Relaxed structures: P42/mnm SnO2(101) on Fm-3m Rb2S(111)

2 cells of SnO2(101) on 2 of Rb2S(111), with [10-1] along [10-1]; the film is strained by −0.5% and −4.8% in the plane and +2.2% along its normal. The learned potential PET-MAD placed the film on the substrate, for up to three pairs of terminations. DFT then relaxed up to 6 Å on each side of the interface, with the rest of the substrate held and the rest of the film rigid, and the same atoms of each slab alone.

The interface (56 O, 20 Rb, 10 S and 28 Sn atoms), relaxed in r2SCAN+rVV10:
114
Lattice="5.4566 0 0 0 9.4512 0 0 0 56" pbc="T T F"
Rb 2.728 1.582 7.484
Rb 0 6.307 7.484
S 0.002 3.163 8.649
S 2.73 7.889 8.649
Rb 0.002 0.004 9.807
Rb 2.73 4.73 9.807
Rb 0 3.15 12.03
Rb 2.728 7.876 12.03
S 0 0 13.144
S 2.728 4.726 13.144
Rb 2.728 1.575 14.258
Rb 0 6.301 14.258
Rb 0 0 16.485
Rb 2.728 4.726 16.485
S 2.728 1.575 17.599
S 0 6.301 17.599
Rb 0 3.15 18.713
Rb 2.728 7.876 18.713
Rb 2.728 1.575 20.941
Rb 0 6.301 20.941
S 0 3.15 22.055
S 2.728 7.876 22.055
Rb 2.725 4.728 23.216
Rb 5.454 9.443 23.206
Rb 5.438 3.133 25.485
Rb 2.711 7.864 25.529
S 2.707 4.701 26.529
S 5.437 9.434 26.502
Rb 2.71 1.666 27.912
Rb 5.422 6.279 27.933
O 1.326 1.462 30.488
O 4.033 2.155 30.492
O 1.297 6.212 30.494
O 4.05 6.904 30.476
Sn 2.911 0.783 31.45
Sn 0.184 2.845 31.406
Sn 2.912 5.51 31.386
Sn 0.179 7.596 31.432
O 1.866 3.864 32.123
O 4.594 4.497 32.121
O 1.865 8.594 32.151
O 4.594 9.23 32.153
O 3.064 1.517 33.328
O 0.335 2.123 33.303
O 3.057 6.237 33.29
O 0.327 6.856 33.317
Sn 4.718 0.613 34.095
Sn 1.981 3.035 34.082
Sn 4.707 5.338 34.076
Sn 1.987 7.745 34.088
O 3.627 3.874 34.909
O 0.897 4.497 34.905
O 3.632 8.593 34.909
O 0.906 9.218 34.912
O 4.809 1.516 35.966
O 2.078 2.124 35.964
O 4.809 6.242 35.966
O 2.078 6.849 35.964
Sn 0.98 0.64 36.795
Sn 3.709 3.003 36.796
Sn 0.98 5.366 36.795
Sn 3.709 7.729 36.796
O 5.341 3.881 37.627
O 2.609 4.49 37.625
O 5.341 8.607 37.627
O 2.609 9.215 37.625
O 1.058 1.516 38.681
O 3.783 2.124 38.68
O 1.058 6.242 38.681
O 3.783 6.849 38.68
Sn 2.686 0.64 39.511
Sn 5.415 3.003 39.511
Sn 2.686 5.366 39.511
Sn 5.415 7.729 39.511
O 1.591 3.881 40.342
O 4.315 4.49 40.34
O 1.591 8.607 40.342
O 4.315 9.215 40.34
O 2.764 1.516 41.397
O 0.033 2.124 41.395
O 2.764 6.242 41.397
O 0.033 6.849 41.395
Sn 4.392 0.64 42.226
Sn 1.664 3.003 42.227
Sn 4.392 5.366 42.226
Sn 1.664 7.729 42.227
O 3.297 3.881 43.058
O 0.564 4.49 43.055
O 3.297 8.607 43.058
O 0.564 9.215 43.055
O 4.473 1.507 44.109
O 1.742 2.139 44.11
O 4.473 6.233 44.109
O 1.742 6.864 44.11
Sn 0.658 0.668 44.941
Sn 3.388 2.975 44.942
Sn 0.658 5.394 44.941
Sn 3.388 7.7 44.942
O 5.059 3.853 45.683
O 2.332 4.517 45.681
O 5.059 8.578 45.683
O 2.332 9.243 45.681
O 0.777 1.492 46.886
O 3.505 2.152 46.887
O 0.777 6.218 46.886
O 3.505 6.877 46.887
Sn 2.461 0.48 47.6
Sn 5.189 3.162 47.603
Sn 2.461 5.206 47.6
Sn 5.189 7.887 47.603
O 1.367 3.783 48.484
O 4.097 4.588 48.483
O 1.367 8.509 48.484
O 4.097 9.313 48.483

The strained slab of P42/mnm SnO2(101) alone (56 O and 28 Sn atoms), relaxed in r2SCAN+rVV10:
84
Lattice="5.4566 0 0 0 9.4512 0 0 0 32" pbc="T T F"
O 1.301 1.423 7.035
O 4.029 2.205 7.035
O 1.301 6.148 7.036
O 4.029 6.931 7.035
Sn 2.93 0.79 7.914
Sn 0.202 2.837 7.913
Sn 2.93 5.516 7.914
Sn 0.202 7.563 7.913
O 1.881 3.851 8.627
O 4.609 4.501 8.627
O 1.881 8.577 8.627
O 4.609 9.227 8.627
O 3.059 1.488 9.822
O 0.33 2.139 9.822
O 3.059 6.214 9.823
O 0.33 6.865 9.822
Sn 4.727 0.606 10.572
Sn 1.998 3.022 10.571
Sn 4.727 5.331 10.572
Sn 1.999 7.748 10.572
O 3.642 3.865 11.4
O 0.914 4.488 11.4
O 3.642 8.59 11.4
O 0.914 9.214 11.4
O 4.822 1.51 12.455
O 2.09 2.118 12.453
O 4.822 6.236 12.455
O 2.09 6.843 12.453
Sn 0.992 0.634 13.284
Sn 3.721 2.997 13.285
Sn 0.992 5.36 13.284
Sn 3.721 7.723 13.285
O 5.354 3.875 14.116
O 2.621 4.484 14.113
O 5.354 8.601 14.116
O 2.621 9.209 14.113
O 1.071 1.51 15.17
O 3.796 2.118 15.169
O 1.071 6.236 15.17
O 3.796 6.843 15.169
Sn 2.698 0.634 15.999
Sn 5.427 2.997 16
Sn 2.698 5.36 15.999
Sn 5.427 7.723 16
O 1.603 3.875 16.831
O 4.327 4.484 16.829
O 1.603 8.601 16.831
O 4.327 9.209 16.829
O 2.777 1.51 17.886
O 0.045 2.118 17.884
O 2.777 6.236 17.886
O 0.045 6.843 17.884
Sn 4.404 0.634 18.715
Sn 1.677 2.997 18.716
Sn 4.404 5.36 18.715
Sn 1.677 7.723 18.716
O 3.309 3.875 19.547
O 0.577 4.484 19.544
O 3.309 8.601 19.547
O 0.577 9.209 19.544
O 4.485 1.501 20.598
O 1.755 2.133 20.599
O 4.485 6.227 20.598
O 1.755 6.858 20.599
Sn 0.671 0.662 21.43
Sn 3.4 2.969 21.431
Sn 0.671 5.388 21.43
Sn 3.4 7.694 21.431
O 5.072 3.847 22.172
O 2.345 4.511 22.17
O 5.072 8.572 22.172
O 2.345 9.237 22.17
O 0.79 1.486 23.375
O 3.518 2.146 23.376
O 0.79 6.212 23.375
O 3.518 6.871 23.376
Sn 2.474 0.474 24.089
Sn 5.202 3.155 24.091
Sn 2.474 5.2 24.089
Sn 5.202 7.881 24.091
O 1.38 3.777 24.973
O 4.11 4.582 24.972
O 1.38 8.502 24.973
O 4.11 9.307 24.972
